Relaxed point defects in PbS2Tl2 (R-3m)

Each is one defect in a periodic cell, named by the atoms that it adds and removes. Nearby atoms may have rearranged, and its site needn't be the most stable one. Unless it was free, the lattice is the bulk crystal's, which may come from another functional.

Tl in place of one S atom (Pb10S19Tl21, charge -2, atomic moments summing to 0.5 μB), loosely relaxed in r2SCAN+rVV10:
50
Lattice="-10.5165 3.643 0 -4.2066 -4.8574 -9.2531 -6.3099 -6.0717 9.2531" pbc="T T T"
S -8.403 -2.407 -7.562
S -12.585 -2.403 -7.483
Tl -6.299 -3.663 -5.969
Tl -14.736 -3.649 -5.974
Tl -10.483 -3.637 -5.911
Tl -12.632 0.031 -5.904
Tl -16.85 -4.84 -3.412
Tl -10.508 -1.209 -3.353
Tl -12.651 -4.859 -3.344
Tl -8.359 -4.81 -3.32
Tl -6.264 -1.277 -3.331
Tl -14.751 -1.232 -3.279
S -10.523 -6.098 -1.781
S -10.551 1.206 -1.759
S -14.739 -6.098 -1.737
S -18.89 -6.035 -1.735
S -12.62 -2.436 -1.714
S -8.403 -2.343 -1.651
S -6.309 -6.065 -1.646
S -4.271 -2.507 -1.578
Pb -16.816 -7.316 -0.055
Pb -12.608 -7.31 -0.07
Pb -10.501 -3.648 -0.051
Pb -4.194 0 -0.063
Pb -8.422 0.058 -0.05
Pb -8.417 -7.292 -0.023
Pb -14.726 -3.611 0.088
Pb -6.328 -3.629 0.119
Pb -12.636 -0.058 0.093
S -16.867 -4.986 1.617
S -12.588 -4.935 1.581
S -10.398 -1.225 1.632
S -2.039 -1.144 1.613
S -10.517 -8.518 1.662
S -8.512 -4.852 1.719
S -6.328 -1.107 1.657
Tl -14.748 -1.198 2.042
Tl -10.547 -6.082 3.301
Tl -14.701 -6.043 3.293
Tl -12.462 -2.538 3.333
Tl -8.369 -2.422 3.304
Tl -6.471 -6.229 3.384
Tl -4.207 -2.195 3.381
Tl -10.482 -3.663 5.848
Tl -6.257 -3.7 5.807
Tl -14.758 -3.597 5.817
Tl -8.51 -7.285 5.912
S -12.596 -4.898 7.452
S -8.306 -4.892 7.581
Pb -16.8 -2.453 9.2

Pb in place of one S atom (Pb11S19Tl20, charge -2), loosely relaxed in r2SCAN+rVV10:
50
Lattice="-10.5165 3.643 0 -4.2066 -4.8574 -9.2531 -6.3099 -6.0717 9.2531" pbc="T T T"
S -8.41 -2.413 -7.567
S -12.561 -2.392 -7.418
Tl -14.742 -3.651 -5.966
Tl -6.294 -3.638 -5.967
Tl -10.482 -3.66 -5.897
Tl -12.635 0.058 -5.891
Tl -16.831 -4.888 -3.397
Tl -10.53 -1.19 -3.362
Tl -12.663 -4.864 -3.338
Tl -8.366 -4.755 -3.269
Tl -6.316 -1.255 -3.304
Tl -14.758 -1.235 -3.315
S -14.734 -6.166 -1.764
S -10.525 -6.084 -1.778
S -10.529 1.253 -1.814
S -6.306 -6.079 -1.664
S -18.899 -6.036 -1.737
S -12.658 -2.427 -1.717
S -8.47 -2.288 -1.656
S -4.287 -2.514 -1.602
Pb -16.81 -7.315 -0.05
Pb -12.611 -7.288 -0.057
Pb -8.429 -7.295 -0.025
Pb -10.5 -3.621 -0.038
Pb -4.212 -0.005 -0.027
Pb -8.446 0.051 -0.045
Pb -10.462 3.591 -0.018
Pb -6.23 -3.724 0.133
Pb -14.736 -3.56 0.053
Pb -12.702 -0.054 0.05
S -16.867 -4.963 1.625
S -12.612 -4.916 1.606
S -10.424 -1.205 1.638
S -6.347 -1.116 1.637
S -2.05 -1.142 1.647
S -10.512 -8.522 1.653
S -8.532 -4.849 1.711
Pb -14.685 -1.219 2.168
Tl -10.566 -6.101 3.29
Tl -14.718 -6.036 3.281
Tl -8.377 -2.413 3.287
Tl -6.526 -6.251 3.401
Tl -12.345 -2.61 3.429
Tl -4.22 -2.123 3.426
Tl -6.274 -3.693 5.842
Tl -14.733 -3.597 5.827
Tl -10.379 -3.777 5.902
Tl -8.54 -7.251 5.964
S -12.588 -4.881 7.487
S -8.258 -4.896 7.679

Pb in place of one S atom (Pb11S19Tl20, charge -1, atomic moments summing to 0.5 μB), relaxed in r2SCAN+rVV10:
50
Lattice="-10.5165 3.643 0 -4.2066 -4.8574 -9.2531 -6.3099 -6.0717 9.2531" pbc="T T T"
S -8.406 -2.413 -7.569
S -12.59 -2.399 -7.49
Tl -14.735 -3.637 -5.956
Tl -6.294 -3.645 -5.962
Tl -10.494 -3.639 -5.92
Tl -12.617 0.018 -5.91
Tl -16.835 -4.855 -3.381
Tl -12.644 -4.852 -3.336
Tl -8.373 -4.779 -3.285
Tl -6.289 -1.265 -3.318
Tl -14.739 -1.223 -3.288
Tl -10.506 -1.222 -3.327
S -10.524 -6.092 -1.766
S -10.542 1.206 -1.756
S -18.905 -6.054 -1.735
S -14.729 -6.098 -1.721
S -6.302 -6.074 -1.67
S -12.619 -2.432 -1.704
S -4.28 -2.499 -1.586
S -8.395 -2.347 -1.61
Pb -16.821 -7.314 -0.04
Pb -12.601 -7.309 -0.045
Pb -8.419 -7.298 -0.038
Pb -10.521 -3.65 -0.034
Pb -4.203 0 -0.044
Pb -8.417 0.059 -0.02
Pb -14.728 -3.631 0.075
Pb -6.357 -3.635 0.092
Pb -12.615 -0.032 0.081
S -16.856 -4.95 1.621
S -12.598 -4.916 1.624
S -2.05 -1.152 1.631
S -10.501 -8.516 1.675
S -8.501 -4.858 1.71
S -10.428 -1.221 1.655
S -6.332 -1.141 1.655
Pb -14.749 -1.194 2.1
Tl -14.718 -6.058 3.295
Tl -10.541 -6.096 3.312
Tl -8.369 -2.428 3.31
Tl -6.551 -6.259 3.393
Tl -12.396 -2.575 3.354
Tl -4.195 -2.113 3.402
Tl -6.269 -3.687 5.835
Tl -14.744 -3.616 5.844
Tl -10.456 -3.664 5.911
Tl -8.522 -7.311 5.96
S -12.603 -4.885 7.475
S -8.32 -4.885 7.589
Pb -16.8 -2.442 9.218

Pb in place of one Tl atom (Pb20S38Tl37, charge +1), relaxed in r2SCAN+rVV10:
95
Lattice="-4.2066 9.7147 -9.2531 -14.7231 3.643 0 -4.2066 12.1434 9.2531" pbc="T T T"
S -16.81 12.146 -7.567
S -12.623 12.136 -7.559
S -8.377 12.126 -7.526
Tl -4.2 7.324 -5.926
Tl -14.721 10.923 -5.942
Tl -10.517 10.931 -5.934
Tl -6.276 10.922 -5.931
Tl -16.835 14.566 -5.947
Tl -12.612 14.563 -5.928
Tl -8.417 14.569 -5.925
Tl -6.302 6.033 -3.339
Tl -10.507 6.07 -3.327
Tl -16.849 9.677 -3.333
Tl -12.625 9.716 -3.326
Tl -8.441 9.748 -3.337
Tl -14.713 13.364 -3.332
Tl -10.53 13.356 -3.319
Tl -6.35 13.367 -3.332
Tl -16.805 17 -3.33
Tl -12.63 16.996 -3.323
Tl -8.423 16.997 -3.327
Pb -4.216 9.71 -3.17
S -6.243 8.546 -1.764
S -16.923 12.187 -1.76
S -18.941 15.687 -1.766
S -12.615 4.862 -1.709
S -8.396 4.863 -1.687
S -4.213 4.857 -1.685
S -14.732 8.515 -1.7
S -10.505 8.505 -1.703
S -12.638 12.146 -1.695
S -8.419 12.164 -1.68
S -14.733 15.774 -1.695
S -10.528 15.788 -1.7
S -6.312 15.781 -1.695
S -16.832 19.417 -1.699
S -12.625 19.427 -1.696
S -8.416 19.43 -1.706
Pb -10.516 3.627 -0.02
Pb -6.31 3.635 0.007
Pb -2.102 3.637 0.001
Pb -12.631 7.285 -0.029
Pb -8.449 7.271 0.015
Pb -14.697 10.915 0.023
Pb -10.518 10.942 -0.008
Pb -12.617 14.581 0.007
Pb -8.419 14.588 0.008
Pb -14.715 18.22 0.005
Pb -10.517 18.219 0
Pb -18.928 18.253 0.017
Pb -21.044 21.864 -0.013
Pb -16.815 21.858 -0.012
Pb -12.614 21.857 0
Pb -4.211 7.25 0.059
Pb -6.343 10.951 0.058
Pb -16.795 14.592 0.063
S -14.703 6.077 1.684
S -10.508 6.084 1.689
S -6.32 6.074 1.701
S -16.827 9.718 1.702
S -12.653 9.736 1.669
S -8.423 9.715 1.697
S -4.21 9.718 1.713
S -14.723 13.36 1.704
S -10.513 13.356 1.698
S -6.312 13.36 1.695
S -16.826 17.004 1.703
S -12.614 17.008 1.704
S -8.406 17.04 1.73
S -18.924 20.603 1.664
S -14.717 20.641 1.696
S -10.508 20.649 1.685
Tl -14.726 8.493 3.33
Tl -10.526 8.523 3.315
Tl -6.31 8.507 3.334
Tl -16.824 12.15 3.335
Tl -12.613 12.161 3.33
Tl -8.42 12.158 3.334
Tl -18.927 15.796 3.332
Tl -14.708 15.802 3.333
Tl -10.514 15.789 3.324
Tl -6.31 15.789 3.327
Tl -16.807 19.438 3.329
Tl -12.604 19.444 3.327
Tl -14.728 10.919 5.925
Tl -10.519 10.929 5.935
Tl -6.317 10.927 5.927
Tl -16.828 14.569 5.92
Tl -12.623 14.57 5.928
Tl -8.416 14.568 5.932
Tl -18.931 18.214 5.924
S -14.724 13.356 7.551
S -10.518 13.363 7.553
S -6.31 13.362 7.554
Pb -18.929 15.787 9.236

Tl in place of one Pb atom (Pb18S38Tl39, charge -1), relaxed in r2SCAN+rVV10:
95
Lattice="-4.2066 9.7147 -9.2531 -14.7231 3.643 0 -4.2066 12.1434 9.2531" pbc="T T T"
S -12.597 12.148 -7.56
S -8.401 12.115 -7.571
S -16.715 12.09 -7.466
Tl -4.199 7.319 -5.94
Tl -14.673 10.907 -5.896
Tl -10.51 10.927 -5.94
Tl -6.284 10.919 -5.938
Tl -8.396 14.548 -5.944
Tl -16.841 14.565 -5.933
Tl -12.616 14.568 -5.935
Tl -8.418 16.947 -3.356
Tl -10.499 6.08 -3.346
Tl -6.305 6.074 -3.329
Tl -16.832 9.708 -3.331
Tl -12.596 9.686 -3.313
Tl -8.416 9.709 -3.331
Tl -4.214 9.709 -3.325
Tl -14.734 13.349 -3.336
Tl -10.522 13.357 -3.321
Tl -6.306 13.36 -3.329
Tl -16.843 16.997 -3.334
Tl -12.619 16.993 -3.322
S -12.544 4.906 -1.763
S -8.423 19.311 -1.79
S -8.393 4.858 -1.697
S -4.201 4.872 -1.689
S -14.728 8.495 -1.704
S -10.491 8.505 -1.67
S -6.315 8.507 -1.701
S -16.83 12.145 -1.703
S -12.627 12.14 -1.71
S -8.413 12.152 -1.699
S -18.935 15.781 -1.7
S -14.733 15.787 -1.706
S -10.532 15.776 -1.689
S -6.309 15.778 -1.685
S -16.841 19.432 -1.712
S -12.625 19.424 -1.71
Tl -0.002 0 -0.001
Pb -10.55 3.646 0.003
Pb -6.306 3.638 -0.006
Pb -2.087 3.61 -0.004
Pb -12.638 7.253 0.001
Pb -8.412 7.278 0
Pb -4.206 7.278 -0.001
Pb -14.725 10.918 -0.004
Pb -10.516 10.926 -0.001
Pb -6.316 10.93 -0.001
Pb -16.823 14.573 -0.001
Pb -12.623 14.576 -0.001
Pb -8.415 14.584 0.003
Pb -18.934 18.225 0
Pb -14.727 18.225 -0.002
Pb -10.502 18.249 -0.002
Pb -21.053 21.892 0.003
Pb -16.834 21.864 0.005
Pb -12.59 21.857 -0.004
S -10.514 6.078 1.709
S -6.298 6.071 1.711
S -16.831 9.724 1.685
S -12.608 9.726 1.689
S -8.405 9.715 1.705
S -4.205 9.721 1.698
S -14.727 13.351 1.698
S -10.512 13.362 1.71
S -6.309 13.357 1.701
S -16.824 16.996 1.699
S -12.647 16.998 1.668
S -8.411 17.007 1.703
S -18.938 20.63 1.689
S -14.745 20.644 1.695
S -14.715 6.191 1.788
S -10.595 20.597 1.762
Tl -10.52 8.509 3.321
Tl -6.296 8.505 3.334
Tl -16.833 12.142 3.328
Tl -12.618 12.146 3.32
Tl -8.404 12.153 3.335
Tl -18.925 15.793 3.324
Tl -14.723 15.795 3.33
Tl -10.543 15.816 3.313
Tl -6.308 15.794 3.33
Tl -16.834 19.428 3.327
Tl -12.64 19.424 3.345
Tl -14.721 8.555 3.355
Tl -10.524 10.934 5.934
Tl -6.298 10.937 5.932
Tl -14.743 10.954 5.943
Tl -16.855 14.583 5.936
Tl -12.63 14.575 5.939
Tl -8.467 14.595 5.895
Tl -18.941 18.184 5.938
S -6.424 13.413 7.464
S -14.739 13.387 7.57
S -10.542 13.354 7.56
